Relaxed crystal structures

K2WO4 (C2/m), relaxed in PBE:
{"group": "C2/m", "cell": {"a": 12.55, "b": 6.258, "c": 7.68, "beta": 116.19}, "sites": [["K", "4i", 0.0088, 0, 0.2332], ["K", "4i", 0.3444, 0, 0.2511], ["W", "4i", 0.3227, 0, 0.771], ["O", "4i", 0.1659, 0, 0.6152], ["O", "4i", 0.4087, 0, 0.6359], ["O", "8j", 0.1434, 0.2657, 0.0794]]}

KClO3 (R3m), relaxed in PBE:
{"group": "R3m", "cell": {"a": 5.796, "c": 9.448}, "sites": [["K", "3a", 0, 0, 0], ["Cl", "3a", 0, 0, 0.5007], ["O", "9b", 0.1398, 0.2796, 0.4407]]}

KClO4 (F-43m), relaxed in PBE:
{"group": "F-43m", "cell": {"a": 7.666}, "sites": [["K", "4b", 0.5, 0.5, 0.5], ["Cl", "4a", 0, 0, 0], ["O", "16e", 0.1106, 0.1106, 0.1106]]}

KClO4 (I-42m), relaxed in PBE:
{"group": "I-42m", "cell": {"a": 5.562, "c": 7.134}, "sites": [["K", "2b", 0, 0, 0.5], ["Cl", "2a", 0, 0, 0], ["O", "8i", 0.1514, 0.1514, 0.12]]}

K2SO4 (P63mc), relaxed in PBE:
{"group": "P6_3mc", "cell": {"a": 5.761, "c": 8.837}, "sites": [["K", "2a", 0, 0, 0.44], ["K", "2b", "1/3", "2/3", 0.6861], ["S", "2b", "1/3", "2/3", 0.2311], ["O", "2b", "1/3", "2/3", 0.4003], ["O", "6c", 0.191, 0.382, 0.1759]]}

KClO4 (P6222), relaxed in PBE:
{"group": "P6_222", "cell": {"a": 7.887, "c": 7.082}, "sites": [["K", "3c", 0.5, 0, 0], ["Cl", "3d", 0.5, 0, 0.5], ["O", "12k", 0.4545, 0.1226, 0.3789]]}

KPO3 (Cmc21), relaxed in PBE:
{"group": "Cmc2_1", "cell": {"a": 5.938, "b": 12.845, "c": 4.509}, "sites": [["K", "4a", 0.5, 0.1604, 0.57], ["P", "4a", 0, 0.0763, 0.0172], ["O", "4a", 0, -0.0387, 0.1703], ["O", "8b", 0.218, 0.1324, 0.0729]]}

K2S2O7 (C2), relaxed in PBE:
{"group": "C2", "cell": {"a": 11.834, "b": 5.551, "c": 9.919, "beta": 138.72}, "sites": [["K", "4c", 0.5143, -0.018, 0.2412], ["S", "4c", 0.1883, -0.0247, 0.1906], ["O", "2a", 0, 0.1228, 0], ["O", "4c", 0.1885, -0.0896, 0.3344], ["O", "4c", 0.3081, 0.166, 0.2621], ["O", "4c", 0.1858, -0.2309, 0.0965]]}

KClO4 (P-4), relaxed in PBE:
{"group": "P-4", "cell": {"a": 5.418, "c": 10.446}, "sites": [["K", "1c", 0.5, 0.5, 0], ["K", "2g", 0, 0.5, 0.6709], ["Cl", "1a", 0, 0, 0], ["Cl", "2g", 0, 0.5, 0.3226], ["O", "4h", 0.2092, 0.0749, 0.0801], ["O", "4h", 0.2016, 0.592, 0.2424], ["O", "4h", 0.9073, 0.6995, 0.4046]]}

KClO4 (I41/a), relaxed in PBE:
{"group": "I4_1/a", "origin": 1, "cell": {"a": 5.351, "c": 13.699}, "sites": [["K", "4b", 0, 0, 0.5], ["Cl", "4a", 0, 0, 0], ["O", "16f", 0.2176, 0.0568, 0.0611]]}

KClO4 (Fmm2), relaxed in PBE:
{"group": "Fmm2", "cell": {"a": 7.865, "b": 23.853, "c": 7.141}, "sites": [["K", "4a", 0, 0, 0.5], ["K", "8c", 0, 0.1676, 0.8615], ["Cl", "4a", 0, 0, 0.0001], ["Cl", "8c", 0, 0.1668, 0.3612], ["O", "8d", 0.1513, 0, 0.1201], ["O", "8c", 0, 0.0498, 0.8799], ["O", "8c", 0, 0.1182, 0.4866], ["O", "8c", 0, 0.2178, 0.476], ["O", "16e", 0.1514, 0.1657, 0.2414]]}
